Relaxed structures: Fm-3m SrF2(110) on Fm-3m KCl(100)

5 cells of SrF2(110) on 6 of KCl(100), with [1-11] along [01-3]; the film is strained by +2.5% and −3.3% in the plane and +0.6% along its normal. The learned potential PET-MAD placed the film on the substrate, for up to three pairs of terminations. DFT then relaxed up to 6 Å on each side of the interface, with the rest of the substrate held and the rest of the film rigid, and the same atoms of each slab alone.

The interface (36 Cl, 90 F, 36 K and 45 Sr atoms), relaxed in r2SCAN+rVV10:
207
Lattice="4.4126 8.8252 0 -8.8252 8.8252 0 0 0 48" pbc="T T F"
Cl -0.002 0.002 6.614
K -2.207 2.208 6.64
Cl -4.415 4.414 6.614
Cl -0.002 4.414 6.614
K -6.62 6.621 6.64
K -2.207 6.621 6.64
K 2.205 6.621 6.64
Cl -4.415 8.827 6.614
Cl -0.002 8.827 6.614
K -6.62 11.033 6.64
K -2.207 11.033 6.64
Cl -4.415 13.239 6.614
Cl -2.204 2.209 9.732
K -4.405 4.418 9.732
K 0.007 4.418 9.732
Cl -6.616 6.622 9.732
Cl -2.204 6.622 9.732
Cl 2.209 6.622 9.732
K -8.818 8.83 9.732
K -4.405 8.83 9.732
K 0.007 8.83 9.732
Cl -6.616 11.035 9.732
Cl -2.204 11.035 9.732
K -4.405 13.243 9.732
Cl 0 0 12.856
K -2.206 2.206 12.856
Cl -4.413 4.413 12.856
Cl 0 4.413 12.856
K -6.619 6.619 12.856
K -2.206 6.619 12.856
K 2.206 6.619 12.856
Cl -4.413 8.825 12.856
Cl 0 8.825 12.856
K -6.619 11.031 12.856
K -2.206 11.031 12.856
Cl -4.413 13.238 12.856
K 0 0 15.976
Cl -2.206 2.206 15.976
K -4.413 4.413 15.976
K 0 4.413 15.976
Cl -6.619 6.619 15.976
Cl -2.206 6.619 15.976
Cl 2.206 6.619 15.976
K -4.413 8.825 15.976
K 0 8.825 15.976
Cl -6.619 11.031 15.976
Cl -2.206 11.031 15.976
K -4.413 13.238 15.976
Cl -0.069 0.07 19.047
Cl 0.076 4.313 19.077
Cl -4.468 4.511 19.081
K -2.081 6.553 19.088
K 2.216 6.609 19.079
Cl -4.328 8.713 19.059
K -6.509 10.952 19.094
K -2.2 11.025 19.143
K 2.107 11.077 19.1
K -2.305 15.502 19.089
Cl 0.003 8.809 19.175
Cl -4.401 13.234 19.194
K 0.441 4.16 22.117
K -4.492 4.772 22.111
K -4.225 8.52 22.105
K 4.056 9.088 22.094
Cl -1.858 6.319 22.224
Cl 2.292 6.62 22.161
Cl -6.756 6.903 22.205
Cl -6.499 10.646 22.158
Cl 1.843 11.237 22.183
Cl -2.304 10.967 22.258
K -0.09 8.763 22.707
K -4.182 13.376 22.797
F 1.282 4.603 24.807
F -4.633 8.181 24.789
F 3.711 8.911 24.782
F -3.582 5.356 24.879
F 0.109 7.243 24.98
Sr -7.091 8.502 24.953
F -1.163 9.827 25.016
F -2.518 12.538 24.984
F -3.967 15.121 24.966
Sr -1.126 5.104 25.06
Sr 2.49 6.768 25.095
Sr -3.565 10.346 25.128
F -2.143 2.945 25.204
F -5.934 10.632 25.183
Sr -0.107 11.984 25.159
Sr -4.109 6.775 26.907
F -6.503 7.25 26.945
Sr -6.753 12.053 26.942
Sr -1.403 1.485 26.956
F -0.316 3.763 27.029
F -1.7 6.329 27.019
F 1.903 8.099 27.031
Sr -0.55 8.522 27.024
F -2.992 8.992 27.04
F -7.847 9.793 26.975
Sr -3.208 13.857 26.977
F -5.681 14.267 27.023
F 0.533 10.72 27.096
F -4.252 11.649 27.069
F -0.769 13.357 27.053
F -2.075 2.775 29.047
F -3.438 5.481 29.038
F -4.746 8.066 29.029
F -6.098 10.769 29.034
F -3.847 15.146 29.036
F 1.444 4.545 29.068
Sr -0.998 4.998 29.077
Sr 2.538 6.768 29.083
F 0.099 7.223 29.055
Sr -7.174 8.546 29.052
F 3.631 9 29.059
F -1.22 9.839 29.074
Sr -3.654 10.307 29.086
Sr -0.11 12.073 29.097
F -2.546 12.538 29.073
Sr -1.438 1.479 31.106
F -0.346 3.708 31.106
F -1.649 6.309 31.106
Sr -4.085 6.774 31.106
F -6.523 7.238 31.106
F 1.881 8.075 31.106
Sr -0.555 8.539 31.106
F -2.993 9.003 31.106
F -7.826 9.839 31.106
F 0.537 10.768 31.106
F -4.296 11.604 31.106
Sr -6.733 12.069 31.106
F -0.766 13.37 31.106
Sr -3.203 13.834 31.106
F -5.641 14.298 31.106
F -2.09 2.779 33.159
F 1.44 4.544 33.159
Sr -0.996 5.008 33.16
F -3.434 5.473 33.16
Sr 2.534 6.774 33.16
F 0.096 7.238 33.16
F -4.738 8.075 33.159
Sr -7.174 8.539 33.16
F 3.626 9.003 33.16
F -1.207 9.839 33.159
Sr -3.644 10.304 33.16
F -6.082 10.768 33.16
Sr -0.114 12.069 33.16
F -2.552 12.533 33.16
F -3.855 15.135 33.159
Sr -1.438 1.479 35.214
F -0.346 3.708 35.214
F -1.649 6.309 35.213
Sr -4.085 6.774 35.214
F -6.523 7.238 35.214
F 1.881 8.075 35.213
Sr -0.555 8.539 35.214
F -2.993 9.003 35.214
F -7.826 9.839 35.213
F 0.537 10.768 35.214
F -4.296 11.604 35.213
Sr -6.733 12.069 35.214
F -0.766 13.37 35.213
Sr -3.203 13.834 35.214
F -5.641 14.298 35.214
Sr -0.997 5.009 37.243
Sr 2.534 6.774 37.243
Sr -7.174 8.539 37.243
Sr -3.644 10.304 37.243
Sr -0.114 12.069 37.243
F -2.088 2.776 37.28
F 1.442 4.541 37.28
F -3.436 5.473 37.279
F 0.094 7.238 37.279
F -4.736 8.071 37.28
F 3.624 9.003 37.279
F -1.205 9.836 37.28
F -6.083 10.768 37.279
F -2.553 12.533 37.279
F -3.853 15.131 37.28
F -0.345 3.704 39.289
F -1.651 6.315 39.288
F -6.522 7.235 39.289
F 1.879 8.08 39.288
F -2.992 9 39.289
F -7.829 9.845 39.288
F 0.538 10.765 39.289
F -4.299 11.611 39.288
F -0.769 13.376 39.288
F -5.64 14.295 39.289
Sr -1.44 1.479 39.388
Sr -4.087 6.774 39.388
Sr -0.557 8.539 39.388
Sr -6.735 12.069 39.388
Sr -3.205 13.834 39.388
Sr -0.999 5.008 41.208
Sr 2.531 6.773 41.208
Sr -7.176 8.538 41.208
Sr -3.646 10.303 41.208
Sr -0.116 12.069 41.208
F -2.138 2.873 41.361
F 1.392 4.638 41.361
F -3.39 5.381 41.357
F 0.14 7.146 41.357
F -4.786 8.168 41.361
F 3.67 8.911 41.357
F -1.256 9.933 41.361
F -6.037 10.676 41.357
F -2.507 12.441 41.357
F -3.903 15.228 41.361

The strained slab of Fm-3m SrF2(110) alone (90 F and 45 Sr atoms), relaxed in r2SCAN+rVV10:
135
Lattice="4.4126 8.8252 0 -8.8252 8.8252 0 0 0 30.24" pbc="T T F"
F -2.134 2.87 6.92
F 1.397 4.635 6.918
F -3.385 5.376 6.925
F 0.144 7.143 6.922
F -4.782 8.165 6.92
F 3.674 8.908 6.924
F -1.251 9.929 6.921
F -6.033 10.673 6.923
F -2.503 12.437 6.922
F -3.899 15.224 6.92
Sr -0.994 5.005 7.075
Sr 2.535 6.771 7.076
Sr -7.172 8.535 7.076
Sr -3.643 10.3 7.075
Sr -0.112 12.065 7.076
Sr -1.436 1.476 8.889
Sr -4.083 6.77 8.89
Sr -0.554 8.536 8.888
Sr -6.731 12.065 8.887
Sr -3.202 13.831 8.887
F -0.341 3.699 8.99
F -1.648 6.313 8.99
F -6.519 7.229 8.991
F 1.881 8.078 8.992
F -2.99 8.994 8.991
F -7.826 9.843 8.992
F 0.542 10.76 8.991
F -4.296 11.608 8.99
F -0.767 13.373 8.99
F -5.637 14.29 8.99
F -2.086 2.775 11.004
F 1.444 4.539 11.005
Sr -0.993 5.006 11.038
F -3.433 5.471 11.003
Sr 2.536 6.77 11.038
F 0.098 7.236 11.005
F -4.733 8.069 11.005
Sr -7.171 8.535 11.039
F 3.627 9.001 11.003
F -1.203 9.835 11.004
Sr -3.642 10.301 11.038
F -6.08 10.765 11.004
Sr -0.112 12.065 11.038
F -2.55 12.531 11.005
F -3.851 15.13 11.004
Sr -1.435 1.476 13.068
F -0.342 3.705 13.068
F -1.646 6.307 13.067
Sr -4.082 6.771 13.068
F -6.52 7.235 13.068
F 1.884 8.072 13.067
Sr -0.552 8.536 13.068
F -2.99 9 13.068
F -7.823 9.837 13.067
F 0.54 10.765 13.068
F -4.293 11.602 13.067
Sr -6.73 12.066 13.068
F -0.763 13.367 13.067
Sr -3.2 13.831 13.068
F -5.638 14.295 13.068
F -2.087 2.777 15.121
F 1.443 4.542 15.121
Sr -0.993 5.006 15.121
F -3.431 5.47 15.122
Sr 2.537 6.771 15.121
F 0.099 7.235 15.122
F -4.734 8.072 15.121
Sr -7.171 8.536 15.121
F 3.629 9 15.122
F -1.204 9.837 15.121
Sr -3.641 10.301 15.121
F -6.079 10.765 15.122
Sr -0.111 12.066 15.121
F -2.549 12.53 15.122
F -3.852 15.132 15.121
Sr -1.435 1.476 17.175
F -0.342 3.705 17.176
F -1.646 6.307 17.175
Sr -4.082 6.771 17.175
F -6.52 7.235 17.176
F 1.884 8.072 17.175
Sr -0.552 8.536 17.175
F -2.99 9 17.176
F -7.823 9.837 17.175
F 0.54 10.765 17.176
F -4.293 11.602 17.175
Sr -6.73 12.066 17.175
F -0.763 13.367 17.175
Sr -3.2 13.831 17.175
F -5.638 14.295 17.176
F -2.085 2.773 19.242
F 1.445 4.538 19.242
Sr -0.993 5.006 19.205
F -3.433 5.47 19.241
Sr 2.537 6.771 19.205
F 0.097 7.235 19.241
F -4.732 8.068 19.242
Sr -7.171 8.536 19.205
F 3.628 9 19.241
F -1.202 9.833 19.242
Sr -3.641 10.301 19.205
F -6.08 10.765 19.241
Sr -0.111 12.066 19.205
F -2.55 12.53 19.241
F -3.85 15.128 19.242
F -1.648 6.313 21.249
F 1.882 8.078 21.249
F -7.826 9.843 21.249
F -4.296 11.608 21.249
F -0.765 13.373 21.249
Sr -1.437 1.476 21.349
F -0.342 3.702 21.251
Sr -4.084 6.771 21.349
F -6.519 7.232 21.251
Sr -0.554 8.537 21.349
F -2.989 8.997 21.251
F 0.541 10.762 21.251
Sr -6.732 12.067 21.349
Sr -3.202 13.832 21.349
F -5.637 14.292 21.251
Sr -0.996 5.005 23.17
Sr 2.534 6.771 23.17
Sr -7.173 8.536 23.17
Sr -3.643 10.301 23.17
Sr -0.113 12.066 23.17
F -2.135 2.87 23.322
F 1.395 4.635 23.322
F -3.387 5.378 23.318
F 0.143 7.143 23.318
F -4.783 8.165 23.322
F 3.673 8.908 23.318
F -1.252 9.93 23.322
F -6.034 10.673 23.318
F -2.504 12.438 23.318
F -3.9 15.225 23.322
